Relaxed crystal structures

GdZn3O4 (P-3m1), relaxed in r2SCAN:
{"group": "P-3m1", "cell": {"a": 3.418, "c": 10.324}, "sites": [["Gd", "1a", 0, 0, 0], ["Zn", "1b", 0, 0, 0.5], ["Zn", "2d", "1/3", "2/3", 0.3001], ["O", "2d", "1/3", "2/3", 0.1118], ["O", "2d", "1/3", "2/3", 0.6287]]}

GdZn3O4 (P-3m1), relaxed in r2SCAN:
{"group": "P-3m1", "cell": {"a": 3.621, "c": 20.036}, "sites": [["Zn", "2c", 0, 0, 0.057], ["O", "2c", 0, 0, 0.145], ["Gd", "2d", "1/3", "2/3", 0.2133], ["O", "2d", "2/3", "1/3", 0.2453], ["Zn", "2d", "2/3", "1/3", 0.3464], ["O", "2d", "1/3", "2/3", 0.3428], ["Zn", "2d", "1/3", "2/3", 0.4472], ["O", "2d", "2/3", "1/3", 0.4488]]}

GdZn3O4 (P21/m), relaxed in r2SCAN:
{"group": "P2_1/m", "cell": {"a": 5.744, "b": 3.381, "c": 54.642, "beta": 90.28}, "sites": [["Gd", "2e", 0.1553, 0.25, 0.4171], ["Gd", "2e", 0.3408, 0.25, 0.5503], ["Gd", "2e", 0.749, 0.25, 0.6422], ["Gd", "2e", 0.7516, 0.25, 0.5101], ["Gd", "2e", 0.753, 0.25, 0.3729], ["Zn", "2e", 0.0875, 0.25, 0.0312], ["Zn", "2e", 0.0866, 0.25, 0.3078], ["Zn", "2e", 0.0909, 0.25, 0.1238], ["Zn", "2e", 0.0963, 0.25, 0.2172], ["Zn", "2e", 0.4122, 0.25, 0.9688], ["Zn", "2e", 0.384, 0.25, 0.6888], ["Zn", "2e", 0.4062, 0.25, 0.7837], ["Zn", "2e", 0.4093, 0.25, 0.876], ["Zn", "2e", 0.75, 0.25, 1], ["Zn", "2e", 0.7331, 0.25, 0.7359], ["Zn", "2e", 0.7432, 0.25, 0.8297], ["Zn", "2e", 0.7463, 0.25, 0.9226], ["Zn", "2e", 0.7535, 0.25, 0.0775], ["Zn", "2e", 0.7578, 0.25, 0.2623], ["Zn", "2e", 0.7588, 0.25, 0.1703], ["O", "2e", 0.0181, 0.25, 0.6113], ["O", "2e", 0.0481, 0.25, 0.3427], ["O", "2e", 0.0893, 0.25, 0.067], ["O", "2e", 0.0938, 0.25, 0.1597], ["O", "2e", 0.1001, 0.25, 0.2533], ["O", "2e", 0.1281, 0.25, 0.5161], ["O", "2e", 0.3779, 0.25, 0.6533], ["O", "2e", 0.3863, 0.25, 0.3836], ["O", "2e", 0.4043, 0.25, 0.748], ["O", "2e", 0.4105, 0.25, 0.9331], ["O", "2e", 0.4065, 0.25, 0.8401], ["O", "2e", 0.4899, 0.25, 0.4766], ["O", "2e", 0.732, 0.25, 0.6997], ["O", "2e", 0.7364, 0.25, 0.5594], ["O", "2e", 0.7434, 0.25, 0.7938], ["O", "2e", 0.7458, 0.25, 0.8868], ["O", "2e", 0.7537, 0.25, 0.2978], ["O", "2e", 0.7538, 0.25, 0.1133], ["O", "2e", 0.7599, 0.25, 0.2062], ["O", "2e", 0.7742, 0.25, 0.4266]]}

GdZn3O4 (P21/m), relaxed in r2SCAN:
{"group": "P2_1/m", "cell": {"a": 5.778, "b": 3.313, "c": 53.772, "beta": 89.87}, "sites": [["Gd", "2e", 0.754, 0.25, 0.0134], ["O", "2e", 0.3559, 0.25, 0.0158], ["O", "2e", 0.9691, 0.75, 0.0278], ["Gd", "2e", 0.3081, 0.75, 0.0494], ["Gd", "2e", 0.8131, 0.75, 0.0768], ["O", "2e", 0.6154, 0.25, 0.0557], ["O", "2e", 0.119, 0.25, 0.0709], ["O", "2e", 0.4709, 0.75, 0.1021], ["O", "2e", 0.8614, 0.25, 0.1095], ["Gd", "2e", 0.2498, 0.25, 0.1173], ["Gd", "2e", 0.7365, 0.75, 0.137], ["O", "2e", 0.1083, 0.75, 0.1455], ["O", "2e", 0.5248, 0.25, 0.1508], ["Zn", "2e", 0.1133, 0.75, 0.1813], ["Zn", "2e", 0.5749, 0.25, 0.1863], ["O", "2e", 0.7633, 0.75, 0.193], ["O", "2e", 0.2465, 0.25, 0.1963], ["Zn", "2e", 0.7628, 0.75, 0.23], ["Zn", "2e", 0.2513, 0.25, 0.2323], ["O", "2e", 0.0857, 0.75, 0.2429], ["O", "2e", 0.5915, 0.25, 0.2413], ["Zn", "2e", 0.0869, 0.75, 0.2793], ["Zn", "2e", 0.5899, 0.25, 0.278], ["O", "2e", 0.7536, 0.75, 0.2896], ["O", "2e", 0.258, 0.25, 0.2896], ["Zn", "2e", 0.7533, 0.75, 0.3261], ["Zn", "2e", 0.256, 0.25, 0.3261], ["O", "2e", 0.0863, 0.75, 0.3369], ["O", "2e", 0.587, 0.25, 0.3372], ["Zn", "2e", 0.0856, 0.75, 0.3734], ["Zn", "2e", 0.5871, 0.25, 0.3737], ["O", "2e", 0.7541, 0.75, 0.3848], ["O", "2e", 0.2536, 0.25, 0.3844], ["Zn", "2e", 0.7525, 0.75, 0.4213], ["Zn", "2e", 0.2528, 0.25, 0.4208], ["O", "2e", 0.0855, 0.75, 0.4318], ["O", "2e", 0.5838, 0.25, 0.432], ["Zn", "2e", 0.0977, 0.75, 0.4681], ["Zn", "2e", 0.5719, 0.25, 0.4685], ["Zn", "2e", 0.241, 0.25, 0.5009]]}

GdZn3O4 (P3), relaxed in r2SCAN:
{"group": "P3", "cell": {"a": 5.737, "c": 33.617}, "sites": [["Gd", "1a", 0, 0, 0.983], ["Gd", "1b", "1/3", "2/3", 0.0576], ["Gd", "1c", "2/3", "1/3", 0.0357], ["Gd", "1c", "2/3", "1/3", 0.1363], ["Gd", "1a", 0, 0, 0.1131], ["Gd", "1a", 0, 0, 0.2135], ["Gd", "1b", "1/3", "2/3", 0.192], ["Gd", "1b", "1/3", "2/3", 0.2918], ["Gd", "1c", "2/3", "1/3", 0.2738], ["Zn", "1a", 0, 0, 0.3153], ["O", "3d", 0.3284, -0.0428, 0.0087], ["O", "3d", 0.6666, 0.0415, 0.0861], ["O", "3d", 0.2915, -0.0027, 0.164], ["O", "3d", 0.6291, 0.9635, 0.2429], ["O", "3d", 0.3418, 0.0277, 0.3186], ["Zn", "3d", 0.3453, 0.0089, 0.3795], ["O", "3d", 0.6679, -0.006, 0.3941], ["Zn", "3d", 0.667, -0.0016, 0.4544], ["O", "3d", 0.3348, 0.0012, 0.4695], ["Zn", "3d", 0.3337, 0.0003, 0.5294], ["O", "3d", 0.6667, -0.0003, 0.5451], ["Zn", "3d", 0.6667, -0.0001, 0.6047], ["O", "3d", 0.3334, 0.0001, 0.6209], ["Zn", "3d", 0.3335, 0.0003, 0.6802], ["O", "3d", 0.6666, -0.0003, 0.6967], ["Zn", "3d", 0.6664, -0.0012, 0.7558], ["O", "3d", 0.3344, 0.0014, 0.7728], ["Zn", "3d", 0.3387, 0.006, 0.8315], ["O", "3d", 0.6643, -0.0069, 0.8492], ["Zn", "3d", 0.6922, -0.0591, 0.9069], ["Zn", "1b", "1/3", "2/3", 0.9631], ["Zn", "1c", "2/3", "1/3", 0.9337]]}

GdZn3O4 (P-1), relaxed in r2SCAN:
{"group": "P-1", "cell": {"a": 6.071, "b": 6.181, "c": 13.22, "alpha": 96.71, "beta": 96.46, "gamma": 119.15}, "sites": [["Gd", "2i", 0.0062, 0.4496, 0.1296], ["Gd", "2i", 0.3378, 0.1779, 0.9996], ["Zn", "2i", 0.0823, 0.8288, 0.5309], ["Zn", "2i", 0.0892, 0.0493, 0.2552], ["Zn", "2i", 0.1516, 0.6286, 0.363], ["Zn", "2i", 0.3793, 0.4127, 0.6843], ["Zn", "2i", 0.4196, 0.956, 0.7494], ["Zn", "2i", 0.4698, 0.7638, 0.5252], ["O", "2i", 0.054, 0.7612, 0.673], ["O", "2i", 0.0603, 0.0992, 0.1123], ["O", "2i", 0.0698, 0.3113, 0.7404], ["O", "2i", 0.2461, 0.5006, 1.0003], ["O", "2i", 0.2484, 0.2177, 0.5376], ["O", "2i", 0.3835, 0.6857, 0.2576], ["O", "2i", 0.4045, 0.8993, 0.8893], ["O", "2i", 0.4481, 0.2303, 0.3295]]}

Zn6O5 (P-1), relaxed in r2SCAN:
{"group": "P-1", "cell": {"a": 6.299, "b": 6.165, "c": 8.25, "alpha": 84.34, "beta": 101, "gamma": 120.28}, "sites": [["Zn", "2i", 0.081, 0.8132, 0.5352], ["Zn", "2i", 0.1224, 0.1873, 0.1254], ["Zn", "2i", 0.1606, 0.6936, 0.2595], ["Zn", "2i", 0.3511, 0.3137, 0.7792], ["Zn", "2i", 0.3678, 0.8066, 0.8846], ["Zn", "2i", 0.462, 0.7534, 0.5343], ["O", "2i", 0.0341, 0.6823, 0.7626], ["O", "2i", 0.056, 0.1912, 0.8794], ["O", "2i", 0.246, 0.2029, 0.5479], ["O", "2i", 0.4262, 0.8116, 0.1247], ["O", "2i", 0.4694, 0.3156, 0.2299]]}
